Relaxed crystal structures

MgV2TeO7 (P-1), relaxed in r2SCAN:
{"group": "P-1", "cell": {"a": 6.624, "b": 6.841, "c": 7.69, "alpha": 94.53, "beta": 112.75, "gamma": 114.65}, "sites": [["Mg", "2i", 0.049, 0.435, 0.3171], ["V", "2i", 0.0147, 0.0656, 0.825], ["V", "2i", 0.4733, 0.6118, 0.8256], ["Te", "2i", 0.4345, 0.8062, 0.2135], ["O", "2i", 0.0414, 0.1357, 0.3467], ["O", "2i", 0.1419, 0.7528, 0.2507], ["O", "2i", 0.2364, 0.0894, 0.0883], ["O", "2i", 0.2483, 0.5891, 0.6126], ["O", "2i", 0.2793, 0.7194, 0.9382], ["O", "2i", 0.3296, 0.317, 0.8663], ["O", "2i", 0.3428, 0.5094, 0.2465]]}

ScV5Ge5 (C2/m), relaxed in r2SCAN:
{"group": "C2/m", "cell": {"a": 18.369, "b": 5.071, "c": 7.762, "beta": 115.2}, "sites": [["Sc", "4i", 0.1435, 0, 0.03], ["V", "4i", 0.0638, 0, 0.3182], ["V", "4i", 0.3519, 0, 0.741], ["V", "4i", 0.4346, 0, 0.1939], ["V", "8j", 0.1898, 0.2514, 0.6889], ["Ge", "4g", 0, 0.2549, 0], ["Ge", "4i", 0.0656, 0, 0.6543], ["Ge", "4i", 0.2133, 0, 0.4188], ["Ge", "4i", 0.2877, 0, 0.9896], ["Ge", "4i", 0.4324, 0, 0.5349]]}

V5Mo (P-3m1), relaxed in r2SCAN:
{"group": "P-3m1", "cell": {"a": 4.236, "c": 5.317}, "sites": [["Mo", "1a", 0, 0, 0], ["V", "1b", 0, 0, 0.5], ["V", "2d", "1/3", "2/3", 0.1614], ["V", "2d", "1/3", "2/3", 0.6534]]}
